Relaxed structures from a DFT study of interstitial H near the interface of SiO2 on Si0.5Ge0.5(001) strained to Si

They can include metastable forms and reference structures, such as a clean host or a free molecule. Learned potentials proposed many of the starting structures, and made any amorphous part.

A periodic cell (Ge44H7O69Si89, charge +1), relaxed in HSE06:
209
Lattice="10.8886 0 0 0 10.8886 0 0.5626 0.159 30.5215" pbc="T T T"
O 2.883 8.141 0.15
O 8.387 2.66 0.268
Si 4.409 4.146 0.616
Si 1.71 7.068 0.583
Si 3.953 9.304 0.623
Si 1.331 1.212 0.694
Si 9.156 9.094 0.736
Si 7.293 1.531 0.756
Si 9.459 3.771 0.842
Si 7.523 7.334 0.761
Si 2.819 5.387 1.867
Ge 5.64 8.212 1.935
Ge 5.726 2.787 2.034
Si 8.325 5.482 1.998
Ge 0.151 8.216 1.953
Si 2.821 10.854 1.994
Si 8.291 10.807 2.105
Ge 0.131 2.619 2.163
Ge 4.222 1.379 3.343
Ge 4.224 6.752 3.297
Si 1.552 4.072 3.387
Ge 9.727 6.779 3.421
Si 1.51 9.531 3.415
Ge 9.638 1.25 3.541
Si 7.032 4.143 3.459
Si 6.894 9.54 3.47
Si 2.89 8.156 4.728
Si 2.902 2.755 4.782
Si 8.34 2.753 4.833
Ge 0.186 5.382 4.841
Ge 5.566 5.412 4.815
Si 8.319 8.183 4.778
Ge 5.54 10.887 4.847
Ge 0.174 10.798 4.902
Ge 1.558 1.373 6.215
Ge 6.972 1.384 6.217
Si 4.206 4.073 6.23
Si 9.674 4.053 6.243
Ge 1.589 6.798 6.203
Ge 6.993 6.799 6.199
Si 4.157 9.508 6.192
Si 9.65 9.465 6.237
Ge 5.62 2.775 7.64
Si 2.88 5.406 7.638
Si 8.315 5.391 7.607
Ge 0.169 8.15 7.626
Ge 5.54 8.162 7.591
Si 2.832 10.823 7.612
Si 8.359 10.887 7.58
Ge 0.167 2.735 7.657
Si 7.146 9.355 8.846
Ge 4.145 1.394 8.956
Si 1.553 4.073 9.05
Ge 9.696 6.719 9.013
Si 1.506 9.519 9.043
Ge 9.647 1.348 9.074
Si 6.994 4.099 9.058
Ge 4.199 6.79 9.074
H 6.46 10.227 9.955
Si 8.364 8.101 10.396
Si 2.837 8.199 10.446
Si 2.877 2.751 10.45
Si 8.309 2.764 10.466
Ge 5.606 5.407 10.475
Ge 11.053 5.361 10.464
Ge 11.031 10.838 10.477
Ge 5.291 0.265 10.717
Si 9.592 9.486 11.81
Ge 1.556 1.356 11.861
Si 4.215 4.076 11.872
Si 9.66 4.067 11.892
Ge 1.532 6.781 11.861
Ge 7.002 6.809 11.867
Si 4.091 9.526 11.933
Ge 6.945 1.49 11.966
Ge 10.943 8.123 13.218
Ge 5.595 8.242 13.214
Si 8.21 10.791 13.181
Ge 11.063 2.728 13.271
Si 2.907 5.416 13.261
Si 8.336 5.418 13.293
Ge 5.537 2.845 13.434
Si 2.823 10.895 13.371
Ge 9.598 1.245 14.504
Ge 4.267 6.846 14.634
Si 1.431 9.439 14.588
Si 1.588 4.078 14.655
Si 6.906 9.545 14.688
Ge 4.159 1.396 14.85
Si 7.02 4.179 14.777
Ge 9.63 6.783 14.769
Si 10.917 10.726 15.883
Si 8.368 2.659 15.962
Si 2.801 8.166 15.973
Ge 11.124 5.386 16.086
Si 8.253 8.238 16.09
Si 3.007 3.003 16.23
Ge 5.816 5.734 16.15
Ge 5.607 10.886 16.194
O 1.064 0.894 16.578
Si 10.072 3.61 17.237
Si 7.308 1.174 17.425
Si 4.224 4.605 17.369
Si 1.822 6.58 17.396
Si 3.969 9.597 17.373
Si 9.421 9.757 17.38
Si 0.793 2.007 17.726
O 2.283 2.66 17.708
Ge 6.946 7.197 17.803
O 3.057 5.635 17.906
O 8.396 10.933 17.909
H 3.046 10.555 18.037
O 5.015 3.976 18.638
H 9.623 4.02 18.577
O 6.805 2.027 18.713
O 1.098 7.217 18.698
O 9.981 8.95 18.686
Si 5.333 8.566 18.916
O 11.206 1.218 19.048
Si 6.321 3.412 19.395
O 7.543 4.485 19.418
Si 10.636 7.673 19.449
O 9.601 6.415 19.474
Si 8.024 6.026 19.675
O 5.922 9.867 19.736
O 4.769 7.535 20.059
Si 10.936 1.251 20.64
O 5.853 3.11 20.889
O 11.059 8.157 20.926
O 9.35 1.195 21.008
O 0.69 2.623 21.159
Si 5.649 10.419 21.242
O 0.719 10.791 21.247
O 4.657 0.797 21.305
O 7.761 6.322 21.254
O 3.27 2.981 21.525
Si 4.584 7.678 21.669
Si 4.723 2.351 21.754
O 7.058 10.898 21.834
O 1.606 4.98 21.912
Si 10.95 9.454 21.887
O 3.062 7.274 22.014
Si 8.61 0.262 22.119
Si 1.793 3.361 22.07
O 4.951 9.208 22.067
O 9.371 9.725 22.131
O 5.553 6.692 22.49
Si 7.042 6.114 22.699
Si 2.345 6.082 22.836
O 7 4.557 23.153
O 5.227 2.532 23.279
O 0.799 9.17 23.282
O 8.746 0.964 23.556
O 1.52 2.83 23.565
O 3.487 5.254 23.626
O 1.355 6.705 23.939
O 7.752 6.96 23.879
Si 6.22 3.503 24.114
H 1.964 3.234 24.314
Si 0.688 8.077 24.46
O 10.048 7.764 24.784
Si 8.106 1.211 25.008
O 7.222 2.563 24.957
O 5.35 4.359 25.175
Si 3.933 5.117 25.16
Si 8.614 7.225 25.219
O 7.206 10.807 25.434
O 2.759 4.205 25.815
O 4.06 6.568 25.841
O 1.398 8.639 25.777
O 9.338 1.444 26.025
O 8.761 5.824 26.033
O 7.972 8.368 26.176
O 5.457 8.826 26.21
Si 6.898 9.555 26.42
H 2.852 10.62 26.378
O 0.79 2.668 26.668
Si 4.565 7.663 26.917
Si 2.173 9.447 26.936
Si 10.182 2.231 27.143
Si 2.061 3.554 27.114
O 9.399 3.613 27.494
Si 9.006 5.19 27.499
O 3.277 8.409 27.556
O 3.16 2.622 27.839
O 5.333 4.157 27.928
O 6.927 10.171 27.925
O 5.434 6.84 28.021
O 1.648 4.756 28.099
O 1.116 9.948 28.06
O 10.218 6.03 28.206
O 5.413 1.461 28.272
O 7.638 5.362 28.339
O 10.371 1.177 28.37
Si 4.604 2.833 28.521
Si 6.054 5.457 28.593
Si 6.184 0.232 28.997
Si 0.612 5.524 29.058
Si 11.037 10.757 29.065
O 9.93 9.737 29.686
O 1.441 6.707 29.786
O 5.127 10.217 29.832
H 7.787 7.25 29.857
O 7.272 0.906 29.978
O 4.436 3.147 30.105
O 10.935 4.477 30.14
H 2.494 2.251 30.219
O 5.78 5.39 30.2
O 0.955 0.32 30.39

A periodic cell (Ge44H7O69Si89, net moment 1 μB), relaxed in HSE06:
209
Lattice="10.8886 0 0 0 10.8886 0 0.5626 0.159 30.5215" pbc="T T T"
O 2.893 8.138 0.143
O 8.399 2.654 0.264
Si 4.418 4.144 0.626
Si 1.722 7.064 0.589
Si 3.966 9.298 0.625
Si 1.342 1.213 0.702
Si 9.167 9.089 0.746
Si 7.306 1.524 0.758
Si 9.468 3.765 0.846
Si 7.534 7.331 0.77
Si 2.829 5.385 1.875
Ge 5.649 8.207 1.944
Ge 5.736 2.774 2.033
Si 8.337 5.476 2.002
Ge 0.165 8.211 1.96
Si 2.841 10.853 1.99
Si 8.303 10.804 2.112
Ge 0.138 2.616 2.171
Ge 4.236 6.744 3.308
Ge 4.234 1.373 3.355
Si 1.562 4.068 3.396
Ge 9.739 6.774 3.427
Si 1.538 9.526 3.411
Si 7.046 4.124 3.455
Si 6.905 9.536 3.478
Ge 9.652 1.242 3.552
Si 2.907 8.155 4.739
Si 8.349 2.744 4.843
Si 2.91 2.751 4.793
Ge 5.58 5.388 4.808
Si 8.329 8.177 4.783
Ge 0.196 5.38 4.851
Ge 0.201 10.784 4.894
Ge 5.553 10.883 4.86
Ge 1.567 1.367 6.223
Ge 6.984 1.38 6.235
Si 4.215 4.068 6.241
Ge 1.599 6.8 6.214
Ge 6.995 6.779 6.185
Si 4.174 9.502 6.21
Si 9.671 9.467 6.228
Si 9.682 4.049 6.252
Si 2.891 5.411 7.648
Si 8.318 5.391 7.61
Ge 5.581 8.147 7.575
Ge 0.169 8.151 7.633
Si 2.849 10.829 7.625
Si 8.385 10.868 7.565
Ge 0.176 2.733 7.666
Ge 5.614 2.76 7.656
Si 7.194 9.335 8.811
Ge 4.13 1.406 8.989
Ge 9.688 6.725 9.022
Si 1.512 9.522 9.045
Ge 9.641 1.347 9.069
Si 1.552 4.085 9.06
Si 6.994 4.097 9.058
Ge 4.213 6.81 9.069
H 6.335 10.215 9.808
Si 8.362 8.113 10.381
Si 2.869 2.763 10.457
Si 8.3 2.756 10.47
Ge 5.606 5.415 10.474
Ge 11.046 5.364 10.46
Si 2.847 8.212 10.452
Ge 11.029 10.843 10.476
Ge 5.255 0.281 10.743
Si 9.583 9.491 11.806
Ge 1.551 1.363 11.864
Si 4.214 4.081 11.873
Si 9.646 4.071 11.889
Ge 1.531 6.788 11.852
Ge 7 6.829 11.86
Si 4.066 9.564 11.948
Ge 6.914 1.491 11.96
Ge 10.94 8.132 13.211
Ge 5.576 8.257 13.2
Si 8.199 10.802 13.171
Ge 11.048 2.733 13.267
Si 2.902 5.425 13.255
Si 8.322 5.426 13.286
Ge 5.54 2.854 13.432
Si 2.797 10.898 13.386
Ge 9.582 1.252 14.504
Si 1.579 4.085 14.646
Ge 4.255 6.864 14.629
Si 1.404 9.45 14.601
Si 6.895 9.551 14.677
Ge 4.148 1.408 14.841
Si 7.006 4.194 14.78
Ge 9.621 6.792 14.758
Si 10.891 10.734 15.891
Si 8.354 2.67 15.961
Si 2.787 8.178 15.973
Ge 11.114 5.396 16.077
Ge 5.804 5.751 16.147
Si 8.247 8.251 16.081
Si 3.002 3.015 16.223
Ge 5.595 10.895 16.184
O 1.051 0.893 16.587
Si 10.062 3.62 17.23
Si 7.291 1.183 17.421
Si 4.212 4.621 17.364
Si 1.812 6.589 17.388
Si 3.963 9.605 17.371
Si 9.4 9.771 17.384
Si 0.785 2.019 17.718
O 2.275 2.669 17.705
Ge 6.938 7.21 17.794
O 3.043 5.645 17.914
O 8.371 10.94 17.925
H 3.047 10.559 18.054
O 4.997 3.991 18.641
H 9.623 4.026 18.575
O 6.785 2.036 18.714
O 1.085 7.228 18.695
O 9.96 8.962 18.696
Si 5.332 8.575 18.909
O 11.204 1.24 19.053
Si 6.305 3.424 19.387
O 7.53 4.494 19.421
Si 10.623 7.681 19.441
O 9.592 6.42 19.477
Si 8.011 6.037 19.663
O 5.919 9.873 19.744
O 4.772 7.544 20.063
Si 10.928 1.26 20.639
O 5.84 3.121 20.887
O 11.051 8.16 20.923
O 9.341 1.2 21.007
O 0.675 2.626 21.182
Si 5.644 10.424 21.244
O 0.708 10.798 21.246
O 4.652 0.802 21.311
O 7.755 6.328 21.251
O 3.26 2.98 21.537
Si 4.587 7.685 21.669
Si 4.718 2.357 21.752
O 7.051 10.905 21.846
O 1.603 4.984 21.92
Si 10.943 9.457 21.88
O 3.065 7.278 22.017
Si 8.604 0.266 22.118
Si 1.785 3.365 22.081
O 4.947 9.215 22.075
O 9.364 9.729 22.133
O 5.553 6.701 22.499
Si 7.043 6.119 22.694
Si 2.348 6.087 22.838
O 7.001 4.561 23.152
O 5.226 2.538 23.278
O 0.795 9.175 23.275
O 8.75 0.968 23.556
O 1.515 2.842 23.58
O 3.487 5.256 23.628
O 1.359 6.712 23.942
O 7.76 6.958 23.877
Si 6.221 3.506 24.111
H 1.965 3.248 24.325
Si 0.692 8.085 24.457
O 10.053 7.77 24.787
Si 8.109 1.213 25.007
O 7.223 2.565 24.954
O 5.353 4.361 25.174
Si 3.936 5.118 25.161
Si 8.621 7.224 25.218
O 7.21 10.807 25.429
O 2.763 4.204 25.816
O 4.063 6.569 25.84
O 1.407 8.653 25.768
O 9.341 1.447 26.024
O 8.772 5.825 26.032
O 7.975 8.368 26.172
O 5.462 8.825 26.211
Si 6.902 9.556 26.419
H 2.865 10.623 26.387
O 0.797 2.664 26.671
Si 4.57 7.661 26.92
Si 2.179 9.451 26.939
Si 10.188 2.228 27.146
Si 2.069 3.551 27.118
O 9.406 3.613 27.49
Si 9.016 5.191 27.501
O 3.279 8.407 27.553
O 3.173 2.619 27.834
O 5.345 4.154 27.925
O 6.938 10.174 27.919
O 5.44 6.835 28.019
O 1.656 4.754 28.098
O 1.117 9.949 28.056
O 10.23 6.028 28.203
O 5.421 1.457 28.276
O 7.646 5.364 28.333
O 10.373 1.172 28.366
Si 4.614 2.831 28.526
Si 6.062 5.454 28.597
Si 6.196 0.228 29.002
Si 0.622 5.52 29.064
Si 11.043 10.755 29.072
O 9.94 9.734 29.69
O 1.454 6.701 29.786
O 5.142 10.204 29.825
H 7.8 7.251 29.864
O 7.29 0.901 29.972
O 4.442 3.151 30.104
O 10.939 4.467 30.133
H 2.499 2.254 30.225
O 5.789 5.386 30.199
O 0.97 0.325 30.383

A periodic cell (Ge44H7O69Si89, net moment 1 μB), relaxed in HSE06:
209
Lattice="10.8886 0 0 0 10.8886 0 0.5626 0.159 30.5215" pbc="T T T"
O 2.882 8.153 0.15
O 8.387 2.667 0.269
Si 4.414 4.159 0.634
Si 1.71 7.081 0.598
Si 3.951 9.313 0.636
Si 1.334 1.225 0.707
Si 7.291 1.545 0.772
Si 7.524 7.349 0.774
Si 9.158 9.107 0.752
Si 9.456 3.779 0.852
Si 2.821 5.401 1.882
Ge 5.638 8.223 1.949
Si 8.326 5.494 2.006
Ge 0.155 8.232 1.97
Si 2.82 10.866 2.007
Ge 5.731 2.808 2.058
Si 8.287 10.818 2.118
Ge 0.126 2.627 2.175
Ge 4.221 6.767 3.321
Ge 4.222 1.39 3.355
Si 1.551 4.082 3.396
Ge 9.729 6.788 3.429
Si 1.512 9.548 3.438
Si 7.032 4.174 3.484
Si 6.891 9.551 3.485
Ge 9.63 1.263 3.555
Si 2.903 2.77 4.791
Si 8.335 2.77 4.847
Si 2.893 8.174 4.755
Si 8.32 8.188 4.785
Ge 0.188 5.394 4.852
Ge 5.57 5.449 4.854
Ge 0.163 10.811 4.921
Ge 5.533 10.898 4.862
Ge 1.556 1.391 6.221
Ge 6.967 1.397 6.224
Si 4.207 4.086 6.245
Ge 1.584 6.813 6.221
Ge 6.997 6.847 6.247
Si 4.17 9.516 6.229
Si 9.633 9.473 6.248
Si 9.676 4.065 6.253
Si 8.306 5.392 7.616
Ge 0.149 8.156 7.641
Si 2.829 10.845 7.618
Si 8.324 10.876 7.582
Ge 0.182 2.759 7.667
Ge 5.594 2.763 7.656
Si 2.896 5.434 7.65
Ge 5.613 8.262 7.669
Ge 4.156 1.361 8.997
Ge 9.643 1.351 9.039
Ge 9.666 6.727 9.028
Si 1.509 9.519 9.044
Si 1.572 4.09 9.059
Si 6.988 4.087 9.06
Ge 4.229 6.83 9.073
Si 7.089 9.661 9.182
H 7.917 10.639 10.161
Si 2.883 2.738 10.45
Si 8.328 8.096 10.415
Si 8.293 2.73 10.464
Ge 5.601 5.404 10.472
Ge 11.04 5.359 10.462
Si 2.838 8.195 10.454
Ge 11.009 10.826 10.464
Ge 5.466 10.906 10.48
Ge 1.551 1.34 11.845
Si 9.592 9.454 11.81
Ge 6.879 1.402 11.882
Si 9.651 4.043 11.878
Si 4.215 4.063 11.869
Ge 1.53 6.77 11.857
Ge 7.001 6.783 11.882
Si 4.131 9.545 11.878
Si 8.202 10.783 13.15
Ge 10.959 8.118 13.22
Ge 5.58 8.232 13.198
Ge 11.061 2.711 13.256
Si 2.907 5.403 13.253
Si 8.34 5.392 13.292
Si 2.847 10.88 13.334
Ge 5.551 2.801 13.387
Ge 9.592 1.225 14.483
Si 1.586 4.062 14.641
Ge 4.265 6.837 14.627
Si 1.457 9.433 14.575
Si 6.907 9.53 14.665
Ge 4.162 1.387 14.825
Si 7.014 4.142 14.753
Ge 9.636 6.77 14.756
Si 8.37 2.639 15.947
Si 10.92 10.71 15.859
Si 2.806 8.156 15.974
Ge 11.127 5.375 16.074
Ge 5.815 5.707 16.128
Si 8.249 8.221 16.072
Si 3.008 2.986 16.212
Ge 5.611 10.875 16.173
O 1.054 0.874 16.582
Si 10.069 3.601 17.22
Si 7.314 1.157 17.411
Si 4.225 4.587 17.352
Si 1.827 6.563 17.387
Si 3.979 9.591 17.365
Si 9.422 9.737 17.354
Si 0.789 2.001 17.712
O 2.282 2.646 17.696
Ge 6.939 7.178 17.783
O 3.062 5.618 17.902
O 8.403 10.915 17.9
H 3.059 10.545 18.043
O 5.015 3.956 18.626
H 9.622 4.005 18.564
O 6.816 2.009 18.709
O 1.103 7.19 18.7
O 9.989 8.937 18.668
Si 5.339 8.554 18.904
O 11.208 1.23 19.051
Si 6.324 3.396 19.379
O 7.543 4.473 19.421
Si 10.637 7.659 19.432
O 9.598 6.405 19.473
Si 8.018 6.019 19.658
O 5.934 9.849 19.74
O 4.769 7.53 20.058
Si 10.933 1.249 20.637
O 5.853 3.097 20.878
O 11.054 8.148 20.914
O 9.347 1.192 21.009
O 0.684 2.612 21.184
O 7.757 6.317 21.245
Si 5.65 10.41 21.237
O 0.712 10.785 21.241
O 4.657 0.788 21.302
O 3.269 2.972 21.526
Si 4.726 2.343 21.743
Si 4.585 7.674 21.664
O 7.054 10.895 21.843
O 1.608 4.971 21.924
Si 10.944 9.444 21.871
O 3.063 7.269 22.016
Si 8.607 0.255 22.116
Si 1.796 3.352 22.079
O 4.948 9.204 22.069
O 9.366 9.716 22.123
O 5.553 6.692 22.493
Si 7.044 6.114 22.689
Si 2.347 6.079 22.84
O 7 4.558 23.149
O 5.228 2.53 23.271
O 0.793 9.163 23.269
O 8.751 0.95 23.557
O 1.536 2.825 23.579
O 3.488 5.255 23.634
O 1.354 6.703 23.941
O 7.757 6.957 23.873
Si 6.22 3.501 24.105
H 1.979 3.241 24.323
Si 0.686 8.079 24.455
O 10.048 7.768 24.788
O 7.226 2.563 24.946
Si 8.112 1.212 25.006
O 5.351 4.351 25.173
Si 3.939 5.119 25.165
Si 8.613 7.228 25.218
O 7.211 10.813 25.442
O 2.763 4.213 25.826
O 4.074 6.571 25.841
O 1.402 8.65 25.765
O 9.345 1.457 26.019
O 8.761 5.83 26.035
O 7.967 8.372 26.173
O 5.456 8.836 26.221
Si 6.899 9.562 26.431
H 2.854 10.624 26.386
O 0.794 2.679 26.677
Si 4.567 7.668 26.924
Si 2.169 9.45 26.937
Si 10.185 2.239 27.146
Si 2.065 3.565 27.128
O 9.399 3.621 27.492
Si 9.009 5.199 27.504
O 3.27 8.406 27.552
O 3.165 2.633 27.849
O 5.338 4.166 27.932
O 6.93 10.181 27.934
O 5.436 6.847 28.026
O 1.651 4.769 28.107
O 1.104 9.949 28.051
O 10.224 6.038 28.203
O 5.413 1.468 28.276
O 7.641 5.372 28.34
O 10.368 1.18 28.365
Si 4.61 2.842 28.534
Si 6.057 5.465 28.604
Si 6.184 0.241 29.011
Si 0.612 5.534 29.071
Si 11.039 10.764 29.07
O 9.934 9.75 29.697
O 1.44 6.716 29.797
O 5.125 10.223 29.836
H 7.791 7.269 29.868
O 7.267 0.923 29.988
O 4.449 3.159 30.114
O 10.926 4.482 30.139
H 2.501 2.275 30.243
O 5.785 5.4 30.206
O 0.976 0.338 30.373

A periodic cell (Ge44H7O69Si89, charge -1), relaxed in HSE06:
209
Lattice="10.8886 0 0 0 10.8886 0 0.5626 0.159 30.5215" pbc="T T T"
O 2.878 8.148 0.145
O 8.384 2.66 0.266
Si 4.411 4.152 0.642
Si 1.707 7.076 0.606
Si 3.948 9.307 0.643
Si 1.332 1.222 0.714
Si 7.287 1.538 0.777
Si 7.517 7.344 0.781
Si 9.153 9.1 0.759
Si 9.45 3.773 0.857
Si 2.819 5.396 1.885
Si 8.324 5.488 2.01
Ge 0.152 8.228 1.975
Ge 5.632 8.218 1.96
Si 2.818 10.862 2.011
Ge 5.727 2.798 2.061
Si 8.28 10.811 2.123
Ge 0.119 2.62 2.18
Ge 4.216 6.759 3.331
Ge 4.222 1.381 3.364
Si 1.547 4.076 3.4
Ge 9.722 6.788 3.436
Si 1.51 9.542 3.442
Si 7.028 4.166 3.485
Si 6.888 9.546 3.498
Ge 9.623 1.254 3.562
Si 2.901 2.763 4.795
Si 2.895 8.178 4.763
Si 8.305 8.172 4.801
Si 8.328 2.763 4.852
Ge 0.187 5.395 4.854
Ge 5.577 5.443 4.858
Ge 0.158 10.801 4.926
Ge 5.521 10.883 4.877
Ge 1.555 1.381 6.221
Ge 6.963 1.39 6.23
Si 4.203 4.085 6.247
Ge 1.583 6.813 6.225
Si 9.673 4.065 6.251
Ge 6.952 6.863 6.269
Si 4.191 9.475 6.253
Si 9.618 9.473 6.255
Si 8.29 5.394 7.598
Ge 0.143 8.157 7.645
Si 2.837 10.831 7.606
Si 8.333 10.892 7.593
Ge 0.189 2.767 7.661
Ge 5.587 2.758 7.66
Si 2.912 5.45 7.659
Ge 5.727 8.381 7.747
Ge 4.147 1.351 9.002
Ge 9.661 1.366 9.037
Ge 9.655 6.715 9.02
Ge 4.27 6.871 9.025
Si 1.518 9.516 9.042
Si 1.581 4.099 9.051
Si 6.988 4.088 9.058
Si 7.205 9.791 9.318
H 8.119 10.683 10.309
Si 2.88 2.74 10.442
Si 8.331 8.079 10.42
Si 2.857 8.189 10.438
Si 8.298 2.733 10.46
Ge 5.589 5.415 10.451
Ge 11.042 5.361 10.453
Ge 11.021 10.832 10.454
Ge 5.467 10.908 10.48
Ge 1.556 1.337 11.843
Ge 1.532 6.78 11.843
Si 9.579 9.473 11.787
Ge 6.881 1.403 11.873
Si 4.215 4.069 11.856
Si 9.649 4.051 11.871
Ge 7 6.771 11.875
Si 4.125 9.56 11.87
Si 8.2 10.79 13.145
Ge 11.058 2.711 13.247
Si 2.903 5.407 13.239
Ge 10.957 8.137 13.198
Ge 5.581 8.238 13.181
Si 8.336 5.391 13.293
Si 2.843 10.877 13.338
Ge 5.553 2.807 13.375
Ge 9.591 1.226 14.483
Si 1.585 4.063 14.63
Ge 4.263 6.845 14.611
Si 1.451 9.433 14.574
Ge 9.642 6.78 14.738
Si 6.907 9.533 14.657
Ge 4.163 1.393 14.816
Si 7.011 4.141 14.75
Si 8.365 2.639 15.946
Si 10.917 10.71 15.858
Si 2.805 8.156 15.969
Ge 11.126 5.38 16.061
Ge 5.809 5.71 16.116
Si 8.251 8.222 16.062
Si 3.007 2.988 16.202
Ge 5.61 10.877 16.166
O 1.054 0.863 16.596
Si 10.067 3.606 17.21
Si 4.221 4.591 17.341
Si 9.416 9.738 17.348
Si 7.312 1.154 17.407
Si 1.826 6.562 17.378
Si 3.98 9.59 17.359
Si 0.787 2.008 17.704
O 2.28 2.651 17.692
Ge 6.938 7.177 17.77
O 3.059 5.617 17.905
O 8.398 10.912 17.908
H 3.065 10.536 18.055
O 5.01 3.957 18.62
H 9.63 4.007 18.559
O 6.81 2.004 18.712
O 1.1 7.188 18.697
O 9.983 8.937 18.669
Si 5.342 8.551 18.893
O 11.208 1.25 19.056
Si 6.319 3.396 19.368
O 7.539 4.47 19.422
Si 10.633 7.657 19.422
O 9.595 6.402 19.475
Si 8.011 6.02 19.645
O 5.936 9.843 19.742
O 4.774 7.529 20.058
Si 10.925 1.252 20.635
O 5.845 3.102 20.871
O 11.051 8.144 20.908
O 9.339 1.191 21.009
O 0.672 2.608 21.207
O 7.751 6.317 21.239
Si 5.646 10.407 21.231
O 0.703 10.784 21.235
O 4.653 0.786 21.296
O 3.262 2.966 21.531
Si 4.723 2.342 21.735
Si 4.586 7.675 21.659
O 7.046 10.895 21.847
O 1.605 4.968 21.926
Si 10.937 9.44 21.86
O 3.064 7.266 22.014
Si 8.601 0.251 22.113
Si 1.792 3.35 22.087
O 4.942 9.205 22.069
O 9.358 9.711 22.117
O 5.552 6.697 22.498
Si 7.044 6.115 22.682
Si 2.346 6.079 22.837
O 6.998 4.558 23.146
O 5.228 2.528 23.264
O 0.785 9.163 23.26
O 8.75 0.94 23.557
O 1.539 2.832 23.591
O 3.485 5.253 23.634
O 1.352 6.705 23.937
O 7.764 6.954 23.867
Si 6.218 3.499 24.099
H 1.983 3.251 24.333
Si 0.686 8.082 24.449
O 10.049 7.77 24.793
O 7.226 2.56 24.938
Si 8.11 1.208 25.004
O 5.348 4.346 25.167
Si 3.937 5.116 25.165
Si 8.613 7.226 25.216
O 7.205 10.812 25.443
O 2.76 4.212 25.827
O 4.074 6.568 25.837
O 1.41 8.659 25.75
O 9.345 1.456 26.013
O 8.761 5.829 26.033
O 7.962 8.371 26.166
O 5.452 8.833 26.222
Si 6.894 9.561 26.433
H 2.86 10.622 26.4
O 0.792 2.677 26.677
Si 4.564 7.662 26.925
Si 2.166 9.447 26.939
Si 10.182 2.234 27.146
Si 2.063 3.562 27.132
O 9.394 3.617 27.484
Si 9.008 5.196 27.504
O 3.263 8.397 27.549
O 3.165 2.628 27.844
O 5.337 4.159 27.927
O 6.927 10.178 27.933
O 5.434 6.839 28.023
O 1.09 9.941 28.042
O 1.648 4.766 28.107
O 10.225 6.033 28.198
O 5.409 1.46 28.272
O 7.637 5.369 28.332
O 10.362 1.172 28.359
Si 4.609 2.836 28.535
Si 6.054 5.457 28.607
Si 6.18 0.236 29.017
Si 0.61 5.529 29.077
Si 11.034 10.757 29.073
O 9.93 9.747 29.698
O 1.437 6.711 29.798
O 5.121 10.214 29.833
H 7.784 7.269 29.872
O 7.266 0.92 29.983
O 4.447 3.156 30.11
O 10.916 4.471 30.131
O 5.781 5.391 30.204
H 2.497 2.277 30.253
O 0.986 0.338 30.358
